Relaxed surfaces of Cs4Hg3ZnAl2In2Te12 (C2)

Miller indices refer to the conventional cell with roughly a = 12.5 Å, b = 12.5 Å, c = 24.5 Å, beta = 97.4°. A slab's termination, or an adsorbate's site, needn't be the most stable one. Unless it was free, the lattice is the bulk crystal's, which may come from another functional.

A (001) slab (4 Al, 8 Cs, 6 Hg, 4 In, 24 Te and 2 Zn atoms), relaxed in r2SCAN with the first 28 atoms held:
48
Lattice="8.8748 0 0 0.0079 8.8748 0 0 0 37.9856" pbc="T T F"
Hg 2.317 2.231 12.847
Hg 2.301 6.71 12.855
Hg 6.593 2.224 13.031
Zn 6.584 6.693 12.952
Te 8.798 6.735 14.431
Te 0.07 2.174 14.587
Te 4.515 6.608 14.587
Te 4.383 2.324 14.743
Hg 0.022 4.525 16.142
Zn 4.427 4.538 16.222
Hg 0.019 8.801 16.326
Hg 4.414 8.821 16.319
Te 6.56 4.278 17.769
Te 2.319 4.441 17.828
Te 2.208 0.012 18.112
Te 6.649 0.194 18.05
In 6.645 6.595 19.316
Al 2.242 6.578 19.352
Cs 0.027 2.422 20.33
Cs 4.395 2.326 20.472
Te 0.111 6.423 20.93
Te 4.337 6.505 20.984
Te 2.107 2.042 23.635
Te 6.731 2.155 23.561
Cs 6.67 6.659 24.176
Cs 2.212 6.84 24.169
Al 8.824 2.173 25.186
In 4.453 2.173 25.254
Te 4.638 6.797 8.128
Te 4.721 2.13 8.187
Cs 8.777 6.715 8.902
Cs 8.651 2.216 9.066
Al 4.555 0.005 9.755
In 4.547 4.482 9.757
Te 2.261 0.034 11.053
Te 2.1 4.466 11.112
Te 6.811 4.561 11.416
Te 6.659 8.801 11.357
Te 0.105 4.425 26.509
Te 8.838 0.013 26.673
Te 4.337 4.572 26.677
Te 4.479 8.743 26.845
Al 6.707 0.061 28.239
In 6.709 4.416 28.187
Cs 2.218 2.219 28.954
Cs 1.988 6.649 29.036
Te 6.839 6.772 29.771
Te 6.734 2.146 29.857

A (100) slab (8 Al, 16 Cs, 12 Hg, 8 In, 48 Te and 4 Zn atoms), relaxed in r2SCAN with the first 34 atoms held:
96
Lattice="12.5452 0 0 0 24.3903 0 0 0 28.953" pbc="T T F"
Cs 1.694 17.87 12.255
Al 9.341 7.259 12.359
Zn 6.354 10.376 12.663
Al 1.573 22.716 12.657
Hg 12.485 10.258 12.754
In 4.662 1.205 13.128
Hg 9.393 13.719 13.07
Hg 3.186 13.526 13.18
In 6.241 16.689 13.465
Cs 4.811 5.956 13.684
Te 10.738 5.484 13.757
Te 1.71 8.368 13.911
Te 12.5 20.991 13.877
Te 7.775 8.58 14.001
Cs 6.269 21.5 14.158
Te 4.819 11.635 14.438
Te 9.301 24.148 14.415
Te 11.092 11.939 14.515
Te 3.028 23.816 14.538
Cs 12.542 2.075 14.795
Te 1.503 14.994 14.952
Te 7.983 15.206 15.042
Te 6.228 2.583 15.076
Te 4.466 18.09 15.196
Cs 11.084 17.618 15.269
In 12.514 6.885 15.488
Hg 9.458 10.048 15.773
In 10.935 22.369 15.825
Hg 3.12 9.855 15.883
Hg 6.213 13.316 16.199
Al 7.846 0.858 16.296
Zn 0.081 13.198 16.29
Al 3.069 16.315 16.594
Cs 7.966 5.704 16.698
Te 11.36 12.322 7.748
Te 2.943 0.588 8.111
Te 0.42 17.167 8.404
Te 8.156 15.835 8.685
Te 12.543 3.398 8.819
Hg 11.703 14.746 8.847
Cs 5.494 3.339 8.949
In 7.862 8.527 9.136
Cs 5.358 18.385 9.15
Te 11.087 18.855 9.508
Hg 9.811 11.465 9.716
Al 1.489 1.794 10.017
In 4.177 23.512 9.983
Zn 6.858 14.501 10.389
Cs 1.128 6.403 10.597
Al 9.463 17.069 10.581
Te 7.791 5.936 10.741
Hg 3.251 10.675 10.811
Te 5.109 8.803 10.863
Te 10.823 8.873 10.88
Te 6.476 0.025 11.237
Te 3.218 21.226 11.166
Cs 9.824 21.918 11.216
Cs 9.752 2.643 11.307
Te 7.707 12.231 11.338
Te 1.33 12.418 11.252
Te 0.093 24.381 11.346
Te 4.69 15.394 11.509
Te 3.023 3.076 11.831
Te 11.135 15.455 11.77
Te 7.95 18.569 12.171
Te 1.677 5.005 16.782
Te 9.296 20.498 17.122
Te 4.863 8.119 17.183
Te 10.963 8.18 17.444
Te 1.435 11.343 17.615
Cs 3.48 20.931 17.646
Te 6.365 23.583 17.607
Cs 3.551 1.656 17.737
Te 7.602 11.156 17.701
Te 0.203 23.549 17.716
Te 9.49 2.348 17.787
Hg 9.524 12.899 18.142
Te 4.55 14.701 18.073
Te 11.382 14.771 18.09
Te 1.518 17.638 18.212
Al 3.191 6.505 18.372
Cs 7.401 17.171 18.356
Zn 0.586 9.073 18.564
Al 7.762 21.78 18.936
In 10.45 0.062 18.97
Hg 3.538 12.109 19.237
Te 4.814 4.719 19.445
Cs 11.631 5.189 19.803
In 1.589 15.047 19.817
Cs 11.767 20.235 20.004
Hg 5.431 8.828 20.106
Te 6.27 20.176 20.134
Te 1.883 7.739 20.268
Te 6.692 6.407 20.549
Te 9.215 22.986 20.842
Te 5.087 11.252 21.205

A (110) slab (8 Al, 16 Cs, 12 Hg, 8 In, 48 Te and 4 Zn atoms), relaxed in r2SCAN with the first 48 atoms held:
96
Lattice="8.8748 0 0 -2.2434 24.2869 0 0 0 33.5703" pbc="T T F"
Te 6.556 9.222 12.819
Zn 4.448 10.831 12.87
Hg -0.022 10.909 12.891
Te 2.314 9.266 12.986
Te 2.033 15.63 13.293
Te 6.823 15.901 13.411
In 4.35 17.162 13.518
Te -0.091 21.381 13.999
Cs 4.413 21.999 13.991
In 4.421 1.619 14.392
Al 0.051 1.686 14.398
Te 2.144 3.303 14.566
Cs -0.027 6.545 14.598
Te 6.768 3.219 14.671
Cs 4.48 6.395 14.681
Te 4.492 12.099 15.211
Te -0.07 12.241 15.375
Hg 2.281 13.794 15.469
Hg 6.558 13.978 15.479
Cs 0.179 17.963 15.863
Te 4.18 18.553 15.998
Al -0.07 22.806 16.233
Te 0.015 0.001 16.409
Te 2.176 24.118 16.543
Te 2.225 8.609 17.027
Te 6.666 8.531 17.203
Hg 4.469 10.31 17.433
Hg -0.011 10.301 17.453
Te 6.645 15.553 17.832
Te 2.199 15.261 17.912
Al 4.337 16.785 17.974
Te -0.199 21.062 18.239
Cs 4.599 21.584 18.389
Cs 6.67 2.311 18.681
Cs 2.213 2.288 18.861
Te 4.545 5.452 19.309
Te -0.103 5.498 19.395
In 2.237 7.121 19.373
Al 6.64 7.084 19.387
Te 0.085 11.998 19.684
Te 4.368 11.831 19.797
Zn 2.299 13.466 19.863
Hg 6.581 13.565 19.855
Cs 0.086 17.701 20.225
Te 4.266 18.217 20.211
In -0.067 22.458 20.725
Te 2.331 23.89 20.71
Te 6.501 24.032 20.874
Te 2.221 9.465 8.111
Te 6.646 9.328 8.316
Te 6.599 16.302 8.603
Te 2.213 15.935 8.891
Hg -0.013 10.843 9.087
Hg 4.433 10.839 9.137
Te -0.188 22.065 9.301
Cs 4.795 22.273 9.44
Al 4.382 16.991 9.603
Te 4.518 6.297 10.514
Al 6.632 7.91 10.541
In 2.232 7.983 10.501
Cs 2.216 3.155 10.625
Te -0.09 6.348 10.575
Cs 6.657 3.284 10.76
Hg 6.624 14.691 10.849
Te 0.038 12.899 10.865
Cs 0.028 18.557 10.908
Zn 2.282 14.374 10.961
Te 4.414 12.759 11.06
Te 4.332 18.952 11.329
In -0.071 23.113 11.775
Te 4.548 0.39 11.876
Te 8.769 0.52 12.065
Te 6.591 8.45 21.635
Te 2.308 8.481 21.813
Zn 4.462 10.057 21.783
Hg -0.01 10.244 21.881
Te 2.052 14.821 22.114
Te 6.794 15.086 22.295
In 4.33 16.495 22.521
Te -0.103 20.635 22.905
Te 2.16 2.671 23.015
Al 0.061 1.047 23.13
In 4.445 0.969 23.148
Cs 4.439 21.15 23.144
Te 6.776 2.597 23.152
Cs 4.487 5.609 23.198
Cs -0.006 5.802 23.27
Hg 2.271 12.562 23.673
Hg 6.624 12.727 23.669
Te 4.501 11.051 24.232
Te -0.033 11.246 24.528
Al -0.049 22.677 24.491
Cs 0.327 17.089 24.934
Te 4.144 17.751 24.881
Te 6.657 23.768 25.226
Te 2.17 23.539 25.36

A (11-1) slab (8 Al, 16 Cs, 12 Hg, 8 In, 48 Te and 4 Zn atoms), relaxed in r2SCAN with the first 48 atoms held:
96
Lattice="8.8748 0 0 -2.2354 25.0766 0 0 0 32.6664" pbc="T T F"
In 4.358 17.385 12.446
Te -2.221 25.073 12.64
Te 2.041 15.872 12.775
Te 6.831 16.167 12.79
Te 2.184 24.961 12.825
In 2.237 7.704 12.904
Al 6.64 7.673 12.931
Al -0.062 23.624 12.997
Te 4.545 6.119 13.432
Te -0.103 6.192 13.497
Cs 6.67 2.958 13.952
Cs 2.213 3 14.129
Zn 4.456 11.232 14.07
Hg -0.014 11.312 14.062
Te 4.188 19.561 14.276
Cs 0.186 18.961 14.358
Te 6.564 9.708 14.589
Te 2.322 9.808 14.73
Hg 6.565 15.096 15.402
Cs 4.607 23.24 15.445
Hg 2.289 14.92 15.458
Te -0.192 22.699 15.489
Te 4.5 13.243 15.814
Te -0.062 13.434 15.918
Al 4.345 18.602 16.749
Te 4.574 1.139 16.805
Te 8.744 1.33 16.909
Te 6.653 17.399 17.05
Cs -0.02 7.83 17.197
Te 2.207 17.154 17.227
Cs 4.488 7.718 17.328
In -0.059 24.881 17.323
Te 2.152 4.784 18.31
Te 4.274 20.73 18.338
Te 6.775 4.742 18.438
Hg -0.003 12.351 18.545
Hg 4.477 12.352 18.524
Cs 0.094 20.253 18.532
In 4.429 3.146 18.74
Al 0.059 3.212 18.722
Te 2.233 10.617 18.743
Te 6.674 10.606 18.935
Hg 6.589 16.252 19.643
Zn 2.307 16.162 19.685
Cs 4.429 24.425 19.742
Te 0.093 14.725 20.036
Te -0.075 23.851 19.968
Te 4.376 14.608 20.2
Te 6.649 14.862 8.044
Te 2.337 23.863 8.192
Te 6.463 24.15 8.297
Te 2.307 14.562 8.492
Al 4.44 15.88 8.784
In -0.071 23.126 9.201
Cs 4.457 5.287 9.543
Cs -0.008 5.386 9.577
Cs 0.154 17.596 9.649
Te 4.377 18.278 9.741
Te 2.163 2.441 9.861
Te 6.751 2.408 9.934
Te 2.22 8.378 10.09
In 4.451 0.75 10.182
Al 0.037 0.869 10.182
Te 6.62 8.353 10.337
Hg -0.039 10.067 10.484
Hg 4.359 10.113 10.553
Hg 6.738 14.284 10.729
Zn 2.366 13.939 11.011
Cs 4.458 21.98 11.034
Te -0.1 21.486 11.409
Te 0.098 12.547 11.469
Te 4.512 12.501 11.727
In 4.341 19.853 21.097
Te 0.027 2.341 21.179
Te 2.038 18.231 21.297
Te 4.421 2.244 21.379
Te 6.818 18.539 21.363
In 2.236 10.012 21.496
Al 6.655 9.962 21.488
Te 4.544 8.34 21.643
Al 2.178 0.83 21.664
Te -0.09 8.389 21.738
Cs 2.22 5.342 22.186
Cs 6.668 5.305 22.233
Zn 4.472 13.466 22.675
Hg -0.018 13.559 22.728
Te 4.122 21.975 22.736
Te 6.575 11.928 23.18
Cs 0.236 21.537 23.204
Te 2.326 12.056 23.326
Hg 6.643 16.714 23.429
Hg 2.266 16.549 23.509
Te 2.1 0.157 24.084
Cs 7.045 0.194 24.083
Te 4.513 15.372 24.529
Te -0.033 15.633 24.713
